Relaxed point defects in Sr2CrNpO6 (I4/m)

Each is one defect in a periodic cell, named by the atoms that it adds and removes. Nearby atoms may have rearranged, and its site needn't be the most stable one. Unless it was free, the lattice is the bulk crystal's, which may come from another functional.

One O vacancy (Cr8Np8O47Sr16, net moment 4 μB), relaxed in r2SCAN+U:
79
Lattice="-0.0016 -11.3217 0 -5.6863 5.6601 -8.3242 0.0016 11.3217 -16.6483" pbc="T T T"
O -5.662 11.325 -22.986
O -4.506 9.564 -20.858
O -4.507 3.921 -20.838
O -3.936 6.813 -20.794
Np -5.683 11.317 -20.824
O -3.929 12.476 -20.795
Cr -2.841 14.148 -20.806
O -2.837 2.823 -18.821
O -2.854 8.518 -18.831
Sr -2.841 5.673 -18.723
Sr -5.673 8.495 -18.712
Sr -2.829 11.307 -18.729
O -1.681 1.083 -16.648
O -4.631 1.708 -16.648
Np -2.859 2.834 -16.648
O -1.091 3.987 -16.648
O -3.994 4.596 -16.648
O -1.667 6.746 -16.648
O -4.612 7.34 -16.648
Np -2.831 8.492 -16.648
O -1.062 9.65 -16.648
O -3.975 10.2 -16.648
Sr -2.831 -0.015 -14.568
O -0.009 0.006 -14.644
Sr -0.033 2.815 -14.574
Sr -2.841 5.673 -14.573
Sr -5.673 8.495 -14.585
Sr -0.003 8.497 -14.578
O -2.837 2.823 -14.476
O -2.854 8.518 -14.466
O -1.161 7.4 -12.551
O -1.753 -1.165 -12.454
Np -5.684 -0.005 -12.473
Np -0.008 0.002 -12.476
O -3.931 1.154 -12.501
O -1.174 1.753 -12.461
Cr -2.843 2.826 -12.491
O -4.507 3.921 -12.459
O -1.754 4.499 -12.516
O -3.936 6.813 -12.503
Cr -2.831 8.474 -12.481
O -4.507 -1.758 -12.439
O -2.719 -2.974 -10.487
O -2.848 2.83 -10.499
Sr -2.878 5.613 -10.497
Sr -0.003 -2.817 -10.442
Sr -2.841 0.042 -10.414
O -5.664 0.004 -10.311
O -0.004 0.006 -10.32
O -0.11 5.711 -10.329
Cr -5.682 -5.659 -8.324
Cr -0.043 -5.624 -8.324
O -4.589 -4.019 -8.324
Np -2.871 -2.79 -8.324
O -1.031 -1.703 -8.324
O -4.005 -1.05 -8.324
Cr -5.68 0.009 -8.324
Cr -0.006 -0.007 -8.324
O -1.677 1.086 -8.324
O -4.596 1.691 -8.324
Np -2.848 2.843 -8.324
O -1.132 4.02 -8.324
O -3.991 4.613 -8.324
O -0.111 -5.61 -6.32
O -0.004 0.006 -6.328
Sr -2.879 -5.708 -6.151
O -2.719 -2.974 -6.161
Sr -0.003 -2.817 -6.207
Sr -2.841 0.042 -6.235
O -2.848 2.83 -6.149
Cr -2.833 -2.848 -4.167
O -1.753 -1.165 -4.194
Np -0.008 0.002 -4.173
O -1.174 1.753 -4.188
O -1.756 -6.822 -4.133
O -1.162 -3.922 -4.097
Sr -0.034 -8.507 -2.074
Sr -0.005 -2.825 -2.071
O -0.009 0.006 -2.005
